Relaxed structures from a DFT study of an adlayer of NH2 on Mo(110)

They can include metastable forms and reference structures, such as a clean host or a free molecule. Learned potentials proposed many of the starting structures, and made any amorphous part.

A slab (H20Mo64N10), relaxed in rev-vdW-DF2 with the first 32 atoms held:
94
Lattice="10.9074 0 0 -3.6358 10.2836 0 0 0 22.5" pbc="T T F"
Mo 0 0 6
Mo 2.727 0 6
Mo 5.454 0 6
Mo 8.181 0 6
Mo -0.909 2.571 6
Mo 1.818 2.571 6
Mo 4.545 2.571 6
Mo 7.272 2.571 6
Mo -1.818 5.142 6
Mo 0.909 5.142 6
Mo 3.636 5.142 6
Mo 6.363 5.142 6
Mo -2.727 7.713 6
Mo 0 7.713 6
Mo 2.727 7.713 6
Mo 5.454 7.713 6
Mo 0.909 1.285 8.226
Mo 3.636 1.285 8.226
Mo 6.363 1.285 8.226
Mo 9.089 1.285 8.226
Mo 0 3.856 8.226
Mo 2.727 3.856 8.226
Mo 5.454 3.856 8.226
Mo 8.181 3.856 8.226
Mo -0.909 6.427 8.226
Mo 1.818 6.427 8.226
Mo 4.545 6.427 8.226
Mo 7.272 6.427 8.226
Mo -1.818 8.998 8.226
Mo 0.909 8.998 8.226
Mo 3.636 8.998 8.226
Mo 6.363 8.998 8.226
Mo -0.905 2.564 10.429
Mo 1.832 2.555 10.448
Mo 7.284 2.56 10.45
Mo 0.925 5.139 10.427
Mo 6.353 5.124 10.437
Mo -1.808 5.15 10.45
Mo 5.44 7.717 10.44
Mo -3.63 10.28 10.421
Mo 2.726 0.016 10.451
Mo 5.435 0.024 10.484
Mo 4.561 2.546 10.486
Mo 3.619 5.143 10.491
Mo 0.026 7.727 10.46
Mo 2.714 7.715 10.463
Mo 8.165 7.732 10.468
Mo 4.54 10.276 10.492
Mo 9.12 1.208 12.602
Mo 0.885 1.35 12.588
Mo -0.043 3.791 12.601
Mo 2.704 3.889 12.591
Mo 8.213 3.885 12.588
Mo -0.918 6.403 12.614
Mo 4.583 6.381 12.595
Mo 7.323 6.465 12.591
Mo 3.645 8.946 12.598
Mo -1.82 8.996 12.604
Mo 0.841 8.994 12.641
Mo 5.581 3.904 12.651
Mo 3.634 1.3 12.793
Mo 6.36 1.354 12.8
Mo 1.72 6.415 12.796
Mo 6.343 9.017 12.788
N 7.881 1.335 14.377
N 2.094 1.482 14.372
N -1.276 3.721 14.366
N 2.147 4.975 14.405
N 5.169 5.179 14.383
N 8.628 6.422 14.358
N 1.374 7.887 14.415
N 4.873 8.682 14.399
N -3.097 9.195 14.386
N 4.991 1.244 14.464
H 9.728 2.82 14.846
H 7.8 2.209 14.906
H 2.073 2.349 14.918
H 1.295 4.757 14.933
H 6.016 5.399 14.916
H 8.544 5.593 14.948
H 4.984 7.776 14.868
H -3.199 10.103 14.851
H 5.063 0.393 15.033
H 7.729 0.57 15.04
H 2.246 0.696 15.016
H 4.47 4.824 15.042
H -2.18 7.233 14.971
H 2.217 8.061 14.975
H 4.903 2.046 15.1
H -1.127 4.469 15.05
H 2.824 5.341 15.082
H 0.594 7.695 15.052
H 7.655 8.476 15.101
H 4.951 9.396 15.133

A slab (H24Mo64N12), relaxed in rev-vdW-DF2 with the first 32 atoms held:
100
Lattice="10.9074 0 0 -3.6358 10.2836 0 0 0 22.5" pbc="T T F"
Mo 0 0 6
Mo 2.727 0 6
Mo 5.454 0 6
Mo 8.181 0 6
Mo -0.909 2.571 6
Mo 1.818 2.571 6
Mo 4.545 2.571 6
Mo 7.272 2.571 6
Mo -1.818 5.142 6
Mo 0.909 5.142 6
Mo 3.636 5.142 6
Mo 6.363 5.142 6
Mo -2.727 7.713 6
Mo 0 7.713 6
Mo 2.727 7.713 6
Mo 5.454 7.713 6
Mo 0.909 1.285 8.226
Mo 3.636 1.285 8.226
Mo 6.363 1.285 8.226
Mo 9.089 1.285 8.226
Mo 0 3.856 8.226
Mo 2.727 3.856 8.226
Mo 5.454 3.856 8.226
Mo 8.181 3.856 8.226
Mo -0.909 6.427 8.226
Mo 1.818 6.427 8.226
Mo 4.545 6.427 8.226
Mo 7.272 6.427 8.226
Mo -1.818 8.998 8.226
Mo 0.909 8.998 8.226
Mo 3.636 8.998 8.226
Mo 6.363 8.998 8.226
Mo 0.004 0.002 10.424
Mo 7.276 2.573 10.423
Mo 9.994 2.568 10.424
Mo 3.64 5.144 10.424
Mo 6.358 5.139 10.424
Mo 0.004 7.715 10.424
Mo 2.722 7.71 10.424
Mo -0.914 10.281 10.424
Mo 5.455 0.005 10.491
Mo 1.818 2.576 10.49
Mo 4.544 2.566 10.491
Mo -1.817 5.147 10.491
Mo 0.908 5.137 10.49
Mo 5.454 7.718 10.491
Mo 8.179 7.708 10.49
Mo 4.543 10.279 10.491
Mo 0.886 1.316 12.583
Mo 9.112 1.254 12.583
Mo 5.476 3.825 12.583
Mo 8.158 3.887 12.583
Mo 1.84 6.396 12.583
Mo 4.521 6.458 12.583
Mo -1.796 8.967 12.583
Mo 0.886 9.029 12.583
Mo 3.622 1.218 12.755
Mo 6.375 1.353 12.754
Mo -0.014 3.788 12.754
Mo 2.739 3.924 12.754
Mo 7.258 6.359 12.754
Mo -0.898 6.494 12.754
Mo 3.622 8.93 12.754
Mo 6.375 9.066 12.754
N 2.159 1.142 14.355
N 4.999 1.285 14.414
N 7.838 1.427 14.354
N 9.431 3.711 14.355
N 1.363 3.855 14.414
N 4.202 3.998 14.354
N 5.795 6.283 14.355
N 8.634 6.424 14.414
N 0.565 6.569 14.354
N 2.16 8.854 14.355
N 4.999 8.997 14.414
N -3.07 9.139 14.354
H 2.286 0.242 14.831
H 7.715 2.328 14.828
H 9.559 2.811 14.83
H 4.077 4.898 14.828
H 5.921 5.383 14.83
H 0.441 7.47 14.829
H 2.285 7.954 14.831
H -3.193 10.039 14.829
H 4.911 0.47 15.025
H 7.635 0.701 15.049
H 2.362 1.87 15.048
H 5.089 2.1 15.024
H 1.272 3.041 15.025
H 3.999 3.271 15.049
H -1.271 4.438 15.049
H 1.451 4.669 15.025
H 8.545 5.609 15.024
H 0.363 5.843 15.049
H 5.999 7.011 15.048
H -2.184 7.238 15.026
H 4.91 8.182 15.024
H 7.636 8.412 15.048
H 2.364 9.582 15.048
H 5.087 9.811 15.025

A slab (H24Mo64N12), relaxed in rev-vdW-DF2 with the first 32 atoms held:
100
Lattice="10.9074 0 0 -3.6358 10.2836 0 0 0 22.5" pbc="T T F"
Mo 0 0 6
Mo 2.727 0 6
Mo 5.454 0 6
Mo 8.181 0 6
Mo -0.909 2.571 6
Mo 1.818 2.571 6
Mo 4.545 2.571 6
Mo 7.272 2.571 6
Mo -1.818 5.142 6
Mo 0.909 5.142 6
Mo 3.636 5.142 6
Mo 6.363 5.142 6
Mo -2.727 7.713 6
Mo 0 7.713 6
Mo 2.727 7.713 6
Mo 5.454 7.713 6
Mo 0.909 1.285 8.226
Mo 3.636 1.285 8.226
Mo 6.363 1.285 8.226
Mo 9.089 1.285 8.226
Mo 0 3.856 8.226
Mo 2.727 3.856 8.226
Mo 5.454 3.856 8.226
Mo 8.181 3.856 8.226
Mo -0.909 6.427 8.226
Mo 1.818 6.427 8.226
Mo 4.545 6.427 8.226
Mo 7.272 6.427 8.226
Mo -1.818 8.998 8.226
Mo 0.909 8.998 8.226
Mo 3.636 8.998 8.226
Mo 6.363 8.998 8.226
Mo 10.897 0.025 10.431
Mo 4.533 2.547 10.411
Mo 7.289 2.543 10.431
Mo -1.814 5.136 10.436
Mo 6.342 5.13 10.404
Mo 8.171 7.691 10.417
Mo -0.914 10.252 10.412
Mo -0.901 2.58 10.466
Mo 1.818 2.608 10.48
Mo 0.92 5.159 10.511
Mo 3.627 5.164 10.513
Mo 0.011 7.705 10.493
Mo 2.726 7.722 10.539
Mo 5.435 7.728 10.459
Mo 1.839 10.258 10.467
Mo 4.542 10.28 10.494
Mo 8.229 3.937 12.548
Mo 0.865 1.215 12.575
Mo 3.707 1.324 12.567
Mo 6.423 1.421 12.598
Mo 5.557 3.877 12.55
Mo 7.296 6.488 12.565
Mo 6.37 8.932 12.587
Mo -1.814 9.106 12.581
Mo 9.103 1.278 12.715
Mo -0.049 3.881 12.713
Mo 1.804 6.423 12.734
Mo -0.934 6.506 12.716
Mo 3.676 8.977 12.744
Mo 2.699 3.701 12.775
Mo 4.561 6.307 12.759
Mo 0.899 9.154 12.763
N 5.58 5.063 14.348
N -0.284 1.089 14.38
N 7.603 1.444 14.382
N 3.671 2.471 14.385
N 1.298 3.764 14.392
N 9.346 3.912 14.369
N 3.181 6.318 14.397
N 0.408 6.603 14.378
N 8.419 6.723 14.361
N 5.213 8.784 14.386
N 2.273 9.216 14.406
N -0.691 9.382 14.382
H 2.897 0.01 14.846
H 4.597 2.68 14.772
H 6.491 5.294 14.754
H -2.586 7.639 14.811
H 10.693 0.184 14.858
H 7.566 2.324 14.906
H 1.26 2.901 14.948
H 0.444 7.463 14.931
H 5.292 7.904 14.906
H 2.185 10.113 14.896
H 9.368 3.082 14.968
H -1.423 4.718 14.984
H 3.16 5.471 14.979
H 3.23 7.11 15.047
H 7.587 0.672 15.057
H -0.316 1.815 15.107
H 1.361 4.534 15.068
H 4.935 4.89 15.13
H 0.359 5.842 15.066
H 8.436 6.021 15.111
H 2.198 8.486 15.126
H -0.725 8.674 15.128
H 5.185 9.544 15.075
H 3.04 2.269 15.172

A slab (H24Mo64N12), relaxed in rev-vdW-DF2 with the first 32 atoms held:
100
Lattice="10.9074 0 0 -3.6358 10.2836 0 0 0 22.5" pbc="T T F"
Mo 0 0 6
Mo 2.727 0 6
Mo 5.454 0 6
Mo 8.181 0 6
Mo -0.909 2.571 6
Mo 1.818 2.571 6
Mo 4.545 2.571 6
Mo 7.272 2.571 6
Mo -1.818 5.142 6
Mo 0.909 5.142 6
Mo 3.636 5.142 6
Mo 6.363 5.142 6
Mo -2.727 7.713 6
Mo 0 7.713 6
Mo 2.727 7.713 6
Mo 5.454 7.713 6
Mo 0.909 1.285 8.226
Mo 3.636 1.285 8.226
Mo 6.363 1.285 8.226
Mo 9.089 1.285 8.226
Mo 0 3.856 8.226
Mo 2.727 3.856 8.226
Mo 5.454 3.856 8.226
Mo 8.181 3.856 8.226
Mo -0.909 6.427 8.226
Mo 1.818 6.427 8.226
Mo 4.545 6.427 8.226
Mo 7.272 6.427 8.226
Mo -1.818 8.998 8.226
Mo 0.909 8.998 8.226
Mo 3.636 8.998 8.226
Mo 6.363 8.998 8.226
Mo -0.005 0.024 10.423
Mo 4.545 2.536 10.409
Mo 1.814 2.601 10.431
Mo 6.349 5.121 10.412
Mo 8.173 7.686 10.417
Mo -0.912 10.254 10.42
Mo 8.162 0.016 10.519
Mo 7.291 2.541 10.462
Mo -0.912 2.576 10.478
Mo -1.804 5.125 10.459
Mo 0.901 5.167 10.487
Mo 3.638 5.175 10.47
Mo 0.005 7.7 10.478
Mo 2.728 7.73 10.518
Mo 5.44 7.731 10.458
Mo 1.836 10.268 10.508
Mo 0.915 1.219 12.572
Mo 3.639 1.376 12.579
Mo 2.697 3.781 12.574
Mo 5.522 3.881 12.575
Mo 8.247 3.927 12.579
Mo 7.293 6.469 12.562
Mo 6.379 8.927 12.586
Mo -1.821 9.085 12.58
Mo 9.119 1.262 12.731
Mo 0.011 3.838 12.717
Mo 4.555 6.297 12.746
Mo 1.782 6.439 12.725
Mo -0.94 6.485 12.713
Mo 3.671 8.96 12.738
Mo 0.899 9.07 12.739
Mo 6.348 1.428 12.762
N -0.24 1.065 14.363
N 7.727 1.415 14.405
N 4.767 1.65 14.381
N 1.545 3.646 14.375
N 9.432 3.89 14.383
N 5.542 5.057 14.368
N 3.169 6.322 14.37
N 0.4 6.473 14.387
N 8.412 6.68 14.362
N 5.219 8.765 14.379
N 2.282 9.15 14.396
N -0.673 9.283 14.368
H 10.74 0.166 14.849
H 4.705 2.561 14.845
H 1.624 2.736 14.841
H 6.463 5.27 14.761
H -2.598 7.593 14.816
H -0.749 10.192 14.835
H 7.645 2.287 14.94
H 3.125 5.459 14.926
H 5.305 7.879 14.889
H 9.432 3.064 14.989
H -1.355 4.701 14.996
H 0.404 5.661 15.012
H 3.252 7.095 15.039
H 0.433 7.293 15
H 2.313 10.01 14.951
H 7.696 0.646 15.084
H 4.753 0.94 15.126
H -0.228 1.806 15.074
H 1.533 4.362 15.113
H 8.441 5.971 15.104
H 2.211 8.389 15.081
H -0.719 8.562 15.099
H 5.207 9.516 15.079
H 4.899 4.921 15.158

A slab (H28Mo64N14), relaxed in rev-vdW-DF2 with the first 32 atoms held:
106
Lattice="10.9074 0 0 -3.6358 10.2836 0 0 0 22.5" pbc="T T F"
Mo 0 0 6
Mo 2.727 0 6
Mo 5.454 0 6
Mo 8.181 0 6
Mo -0.909 2.571 6
Mo 1.818 2.571 6
Mo 4.545 2.571 6
Mo 7.272 2.571 6
Mo -1.818 5.142 6
Mo 0.909 5.142 6
Mo 3.636 5.142 6
Mo 6.363 5.142 6
Mo -2.727 7.713 6
Mo 0 7.713 6
Mo 2.727 7.713 6
Mo 5.454 7.713 6
Mo 0.909 1.285 8.226
Mo 3.636 1.285 8.226
Mo 6.363 1.285 8.226
Mo 9.089 1.285 8.226
Mo 0 3.856 8.226
Mo 2.727 3.856 8.226
Mo 5.454 3.856 8.226
Mo 8.181 3.856 8.226
Mo -0.909 6.427 8.226
Mo 1.818 6.427 8.226
Mo 4.545 6.427 8.226
Mo 7.272 6.427 8.226
Mo -1.818 8.998 8.226
Mo 0.909 8.998 8.226
Mo 3.636 8.998 8.226
Mo 6.363 8.998 8.226
Mo 4.53 2.587 10.41
Mo -1.804 5.127 10.41
Mo 8.166 7.729 10.41
Mo 1.832 10.268 10.41
Mo -0.001 0.009 10.487
Mo 2.731 0.005 10.452
Mo 1.809 2.586 10.464
Mo 7.267 2.566 10.453
Mo 9.999 2.563 10.488
Mo 0.917 5.127 10.465
Mo 6.366 5.148 10.452
Mo 3.634 5.151 10.487
Mo -0.005 7.707 10.452
Mo 2.727 7.704 10.487
Mo 5.445 7.728 10.464
Mo 4.552 10.269 10.464
Mo 3.657 1.232 12.554
Mo 6.34 1.34 12.554
Mo 7.293 6.372 12.554
Mo -0.932 6.482 12.554
Mo 0.915 1.28 12.719
Mo 9.083 1.29 12.718
Mo 2.732 3.829 12.69
Mo 5.453 3.817 12.711
Mo -0.007 3.883 12.689
Mo 8.179 3.897 12.711
Mo 1.811 6.434 12.719
Mo 4.55 6.423 12.719
Mo -1.818 8.959 12.711
Mo 0.908 9.037 12.711
Mo 3.629 9.025 12.69
Mo 6.368 8.973 12.69
N 2.434 1.289 14.331
N 7.564 1.281 14.33
N 1.363 3.855 14.346
N 0.292 6.42 14.33
N 6.069 6.433 14.33
N 4.998 8.998 14.347
N -0.455 1.285 14.397
N 4.12 3.62 14.351
N 6.816 3.857 14.357
N -1.395 4.091 14.351
N 3.181 6.427 14.398
N 7.756 8.763 14.351
N -0.455 8.996 14.357
N 2.24 9.234 14.351
H 4.286 2.711 14.798
H -1.561 5 14.799
H 7.922 7.854 14.798
H 2.074 10.144 14.798
H 7.485 0.445 14.909
H 2.513 2.125 14.91
H 0.214 5.583 14.907
H 6.148 7.269 14.907
H 2.203 0.519 14.96
H 10.434 0.473 15.022
H 7.798 2.049 14.961
H -0.437 2.098 15.021
H 1.264 3.046 14.963
H 6.648 3.052 14.962
H 1.462 4.661 14.966
H 6.984 4.66 14.963
H 3.161 5.614 15.021
H 5.836 5.664 14.961
H 0.525 7.188 14.962
H 3.202 7.238 15.023
H -0.623 8.191 14.96
H 4.9 8.191 14.966
H -0.287 9.799 14.964
H 5.097 9.806 14.965
H 9.432 3.386 15.096
H 4.2 4.324 15.096
H 2.162 8.53 15.097
H -3.072 9.467 15.096

A slab (H28Mo64N14), relaxed in rev-vdW-DF2 with the first 32 atoms held:
106
Lattice="10.9074 0 0 -3.6358 10.2836 0 0 0 22.5" pbc="T T F"
Mo 0 0 6
Mo 2.727 0 6
Mo 5.454 0 6
Mo 8.181 0 6
Mo -0.909 2.571 6
Mo 1.818 2.571 6
Mo 4.545 2.571 6
Mo 7.272 2.571 6
Mo -1.818 5.142 6
Mo 0.909 5.142 6
Mo 3.636 5.142 6
Mo 6.363 5.142 6
Mo -2.727 7.713 6
Mo 0 7.713 6
Mo 2.727 7.713 6
Mo 5.454 7.713 6
Mo 0.909 1.285 8.226
Mo 3.636 1.285 8.226
Mo 6.363 1.285 8.226
Mo 9.089 1.285 8.226
Mo 0 3.856 8.226
Mo 2.727 3.856 8.226
Mo 5.454 3.856 8.226
Mo 8.181 3.856 8.226
Mo -0.909 6.427 8.226
Mo 1.818 6.427 8.226
Mo 4.545 6.427 8.226
Mo 7.272 6.427 8.226
Mo -1.818 8.998 8.226
Mo 0.909 8.998 8.226
Mo 3.636 8.998 8.226
Mo 6.363 8.998 8.226
Mo 1.839 2.562 10.411
Mo 9.988 2.557 10.439
Mo -1.813 5.14 10.404
Mo 3.652 5.145 10.431
Mo 6.349 5.144 10.378
Mo 2.715 7.742 10.439
Mo 5.421 7.746 10.441
Mo 0.009 -0.001 10.452
Mo 8.209 0.003 10.519
Mo 7.244 2.543 10.476
Mo 4.522 2.559 10.485
Mo 0.912 5.159 10.46
Mo -2.698 7.712 10.489
Mo 0.012 7.711 10.488
Mo -0.869 10.254 10.456
Mo 1.836 10.269 10.542
Mo 0.956 1.247 12.511
Mo 8.144 3.832 12.508
Mo 0.048 3.918 12.527
Mo 1.874 6.38 12.532
Mo 4.574 6.393 12.528
Mo 7.259 6.395 12.507
Mo 6.376 1.325 12.689
Mo 2.694 3.854 12.729
Mo 5.457 3.899 12.694
Mo -1.804 8.908 12.653
Mo 3.527 1.262 12.757
Mo 9.244 1.507 12.799
Mo 0.922 9.007 12.809
Mo 6.395 8.966 12.75
Mo 3.676 8.993 12.915
Mo -1.107 6.191 12.967
N -0.598 7.817 14.23
N 7.265 0.29 14.343
N 5.658 2.576 14.346
N 5.284 5.355 14.342
N 4.092 0.072 14.435
N -0.117 1.493 14.386
N 2.748 2.516 14.383
N 8.472 2.891 14.391
N 2.455 5.302 14.358
N 8.168 6.086 14.442
N 2.246 8.269 14.379
N 5.123 8.418 14.398
N -3.076 9.065 14.376
N -0.277 4.852 14.473
H 0.357 7.803 14.623
H 8.182 0.535 14.748
H 2.374 7.295 14.688
H 5.215 7.456 14.746
H 1.856 2.22 14.789
H 6.199 5.566 14.754
H 4.827 2.274 14.854
H -0.078 2.405 14.854
H 7.745 2.414 14.924
H 8.105 5.162 14.886
H 3.301 5.575 14.856
H -2.937 9.909 14.933
H 1.854 4.83 15.039
H 0.416 5.388 14.997
H -1.195 8.103 15.019
H 7.684 8.292 15.029
H -0.347 10.117 15.027
H 4.831 0.412 15.06
H 10.57 0.798 15.109
H 6.29 2.96 15.056
H 9.221 3.1 15.053
H -1.019 4.643 15.145
H 4.728 4.911 15.085
H 6.652 0.159 15.164
H 3.337 2.8 15.182
H 8.294 6.766 15.206
H 2.194 8.831 15.246
H 5.124 9.032 15.225

A slab (H28Mo64N14), relaxed in rev-vdW-DF2 with the first 32 atoms held:
106
Lattice="10.9074 0 0 -3.6358 10.2836 0 0 0 22.5" pbc="T T F"
Mo 0 0 6
Mo 2.727 0 6
Mo 5.454 0 6
Mo 8.181 0 6
Mo -0.909 2.571 6
Mo 1.818 2.571 6
Mo 4.545 2.571 6
Mo 7.272 2.571 6
Mo -1.818 5.142 6
Mo 0.909 5.142 6
Mo 3.636 5.142 6
Mo 6.363 5.142 6
Mo -2.727 7.713 6
Mo 0 7.713 6
Mo 2.727 7.713 6
Mo 5.454 7.713 6
Mo 0.909 1.285 8.226
Mo 3.636 1.285 8.226
Mo 6.363 1.285 8.226
Mo 9.089 1.285 8.226
Mo 0 3.856 8.226
Mo 2.727 3.856 8.226
Mo 5.454 3.856 8.226
Mo 8.181 3.856 8.226
Mo -0.909 6.427 8.226
Mo 1.818 6.427 8.226
Mo 4.545 6.427 8.226
Mo 7.272 6.427 8.226
Mo -1.818 8.998 8.226
Mo 0.909 8.998 8.226
Mo 3.636 8.998 8.226
Mo 6.363 8.998 8.226
Mo 2.732 0.006 10.445
Mo -0.892 2.55 10.431
Mo 4.527 2.592 10.431
Mo 7.272 2.571 10.441
Mo 0.904 5.136 10.445
Mo 9.075 5.15 10.405
Mo 1.832 10.275 10.405
Mo 10.903 0.002 10.482
Mo 1.818 2.571 10.469
Mo 3.641 5.139 10.482
Mo 6.355 5.157 10.466
Mo -2.723 7.718 10.47
Mo 0 7.713 10.466
Mo 2.723 7.708 10.47
Mo 5.454 7.713 10.461
Mo 4.552 10.268 10.466
Mo 3.666 1.23 12.563
Mo 6.345 1.344 12.558
Mo 8.199 3.797 12.558
Mo -0.03 3.911 12.563
Mo 0.928 1.288 12.709
Mo 9.084 1.346 12.727
Mo 5.459 3.797 12.727
Mo 2.708 3.854 12.709
Mo -0.899 6.37 12.697
Mo 1.831 6.408 12.71
Mo 4.542 6.433 12.699
Mo 7.283 6.404 12.681
Mo -1.831 9.018 12.71
Mo 3.625 9.022 12.681
Mo 6.365 8.993 12.699
Mo 0.899 9.056 12.698
N 2.453 1.323 14.34
N 7.561 1.276 14.336
N 1.183 3.819 14.34
N 6.981 3.867 14.336
N 8.677 6.197 14.344
N 0.466 6.437 14.347
N 5.912 6.408 14.339
N -0.466 8.989 14.348
N 4.995 9.018 14.339
N 2.231 9.229 14.344
N -0.488 1.464 14.393
N 4.125 3.678 14.393
N 3.188 6.454 14.363
N 7.72 8.971 14.363
H 8.838 5.287 14.792
H 2.069 10.138 14.793
H 7.477 0.439 14.913
H 2.513 2.175 14.899
H -0.639 2.37 14.854
H 4.275 2.772 14.854
H 1.124 2.967 14.898
H 7.067 4.704 14.913
H 5.8 5.596 14.949
H 5.108 9.831 14.948
H 2.23 0.567 14.99
H 7.815 2.045 14.956
H 6.727 3.098 14.955
H 1.406 4.575 14.99
H 0.309 5.632 14.955
H 3.158 5.65 14.995
H 0.598 7.241 14.963
H 6.018 7.206 14.968
H 3.199 7.274 14.976
H -0.599 8.184 14.964
H 4.89 8.221 14.969
H 7.708 8.152 14.976
H -3.158 9.776 14.995
H -0.309 9.793 14.957
H 10.325 0.751 15.129
H 4.219 4.392 15.129
H -2.152 6.9 15.09
H 2.151 8.525 15.091

A slab (H28Mo64N14), relaxed in rev-vdW-DF2 with the first 32 atoms held:
106
Lattice="10.9074 0 0 -3.6358 10.2836 0 0 0 22.5" pbc="T T F"
Mo 0 0 6
Mo 2.727 0 6
Mo 5.454 0 6
Mo 8.181 0 6
Mo -0.909 2.571 6
Mo 1.818 2.571 6
Mo 4.545 2.571 6
Mo 7.272 2.571 6
Mo -1.818 5.142 6
Mo 0.909 5.142 6
Mo 3.636 5.142 6
Mo 6.363 5.142 6
Mo -2.727 7.713 6
Mo 0 7.713 6
Mo 2.727 7.713 6
Mo 5.454 7.713 6
Mo 0.909 1.285 8.226
Mo 3.636 1.285 8.226
Mo 6.363 1.285 8.226
Mo 9.089 1.285 8.226
Mo 0 3.856 8.226
Mo 2.727 3.856 8.226
Mo 5.454 3.856 8.226
Mo 8.181 3.856 8.226
Mo -0.909 6.427 8.226
Mo 1.818 6.427 8.226
Mo 4.545 6.427 8.226
Mo 7.272 6.427 8.226
Mo -1.818 8.998 8.226
Mo 0.909 8.998 8.226
Mo 3.636 8.998 8.226
Mo 6.363 8.998 8.226
Mo 10.891 0.016 10.389
Mo 1.808 2.574 10.445
Mo 3.647 5.138 10.447
Mo 2.72 7.737 10.439
Mo 5.471 7.697 10.389
Mo -0.901 10.259 10.44
Mo 5.446 0.02 10.464
Mo 8.194 0.015 10.494
Mo 4.531 2.567 10.454
Mo 7.277 2.58 10.498
Mo 9.964 2.585 10.45
Mo 0.923 5.145 10.457
Mo 6.398 5.128 10.452
Mo 9.085 5.133 10.499
Mo 0.008 7.693 10.463
Mo 8.167 7.698 10.493
Mo 0.894 1.305 12.508
Mo 4.558 6.41 12.509
Mo 3.603 8.935 12.538
Mo -1.783 9.06 12.538
Mo 9.069 1.171 12.733
Mo 3.589 1.293 12.7
Mo 6.296 1.304 12.717
Mo -0.013 3.845 12.717
Mo 2.728 3.854 12.722
Mo 5.468 3.863 12.717
Mo 8.182 3.856 12.698
Mo -0.845 6.411 12.714
Mo 1.863 6.421 12.699
Mo 7.29 6.542 12.731
Mo 0.91 8.997 12.696
Mo 6.364 8.999 12.755
N 2.059 1.194 14.321
N 3.389 6.516 14.321
N 10.105 0.134 14.373
N 4.907 1.301 14.383
N 7.68 1.257 14.357
N 9.549 3.544 14.361
N 1.358 3.804 14.363
N 4.1 3.909 14.363
N 6.814 4.174 14.359
N 0.543 6.41 14.38
N -2.228 6.463 14.354
N 6.252 7.577 14.37
N -0.576 8.949 14.357
N 2.399 9.049 14.356
H 0.113 0.399 14.743
H 5.333 7.317 14.738
H 2.036 0.317 14.842
H 9.694 2.632 14.811
H 6.668 5.088 14.805
H 3.41 7.392 14.843
H 7.705 0.416 14.946
H 1.17 2.98 14.935
H 4.286 4.734 14.933
H -2.252 7.306 14.94
H -0.647 8.106 14.926
H 2.468 9.896 14.921
H 4.84 0.494 15.008
H 2.263 1.932 14.999
H 5.066 2.106 14.992
H 7.739 2.06 14.989
H 3.952 3.14 15.02
H 1.503 4.575 15.018
H 0.386 5.606 14.991
H 8.623 5.662 14.991
H 3.187 5.777 14.999
H 0.612 7.217 15.004
H 2.179 8.296 15.015
H -0.361 9.707 15.011
H 6.787 3.485 15.123
H -1.332 4.237 15.122
H 6.849 7.799 15.178
H 5.871 10.192 15.179

A slab (H32Mo64N16), relaxed in rev-vdW-DF2 with the first 32 atoms held:
112
Lattice="10.9074 0 0 -3.6358 10.2836 0 0 0 22.5" pbc="T T F"
Mo 0 0 6
Mo 2.727 0 6
Mo 5.454 0 6
Mo 8.181 0 6
Mo -0.909 2.571 6
Mo 1.818 2.571 6
Mo 4.545 2.571 6
Mo 7.272 2.571 6
Mo -1.818 5.142 6
Mo 0.909 5.142 6
Mo 3.636 5.142 6
Mo 6.363 5.142 6
Mo -2.727 7.713 6
Mo 0 7.713 6
Mo 2.727 7.713 6
Mo 5.454 7.713 6
Mo 0.909 1.285 8.226
Mo 3.636 1.285 8.226
Mo 6.363 1.285 8.226
Mo 9.089 1.285 8.226
Mo 0 3.856 8.226
Mo 2.727 3.856 8.226
Mo 5.454 3.856 8.226
Mo 8.181 3.856 8.226
Mo -0.909 6.427 8.226
Mo 1.818 6.427 8.226
Mo 4.545 6.427 8.226
Mo 7.272 6.427 8.226
Mo -1.818 8.998 8.226
Mo 0.909 8.998 8.226
Mo 3.636 8.998 8.226
Mo 6.363 8.998 8.226
Mo 0 0 10.447
Mo 2.727 0 10.447
Mo 5.454 0 10.447
Mo 8.181 0 10.447
Mo -0.91 2.571 10.447
Mo 1.817 2.571 10.447
Mo 4.544 2.571 10.447
Mo 7.271 2.571 10.447
Mo -1.817 5.142 10.447
Mo 0.909 5.142 10.447
Mo 3.636 5.142 10.447
Mo 6.363 5.142 10.447
Mo -2.727 7.713 10.447
Mo 0 7.713 10.447
Mo 2.726 7.713 10.447
Mo 5.453 7.713 10.447
Mo 0.91 1.286 12.676
Mo 3.635 1.287 12.676
Mo 6.364 1.286 12.676
Mo 9.088 1.287 12.676
Mo 0.001 3.857 12.677
Mo 2.727 3.858 12.677
Mo 5.455 3.857 12.677
Mo 8.18 3.858 12.677
Mo -0.907 6.428 12.676
Mo 1.818 6.429 12.676
Mo 4.546 6.428 12.676
Mo 7.271 6.429 12.676
Mo -1.817 8.999 12.677
Mo 0.909 9 12.677
Mo 3.637 8.999 12.677
Mo 6.363 9 12.677
N 1.373 0.001 14.332
N 4.1 0.004 14.331
N 6.827 0.001 14.332
N 9.554 0.004 14.331
N 0.446 2.57 14.331
N 3.173 2.572 14.332
N 5.9 2.57 14.331
N 8.626 2.572 14.332
N -0.443 5.143 14.331
N 2.284 5.146 14.331
N 5.011 5.143 14.332
N 7.738 5.146 14.331
N -1.368 7.712 14.331
N 1.359 7.715 14.332
N 4.086 7.712 14.331
N 6.813 7.715 14.332
H 4.823 0.38 14.948
H 10.277 0.379 14.947
H -0.276 2.194 14.948
H 5.178 2.195 14.948
H 0.279 5.517 14.95
H 3.008 5.522 14.946
H 8.461 5.521 14.947
H 2.094 0.376 14.951
H 7.547 0.376 14.952
H 2.452 2.197 14.951
H 7.906 2.197 14.951
H 1.155 2.947 14.963
H 6.609 2.948 14.963
H 3.884 2.95 14.961
H 9.338 2.95 14.96
H -1.153 4.764 14.961
H 1.577 4.768 14.965
H 4.301 4.764 14.961
H 7.03 4.768 14.964
H 5.732 5.518 14.95
H -2.088 7.336 14.951
H 0.641 7.339 14.954
H 3.366 7.337 14.951
H 6.096 7.339 14.955
H -0.656 8.089 14.961
H 2.073 8.092 14.958
H 4.798 8.089 14.96
H 7.527 8.093 14.958
H -2.973 9.906 14.961
H -0.244 9.91 14.964
H 2.48 9.906 14.96
H 5.209 9.91 14.963
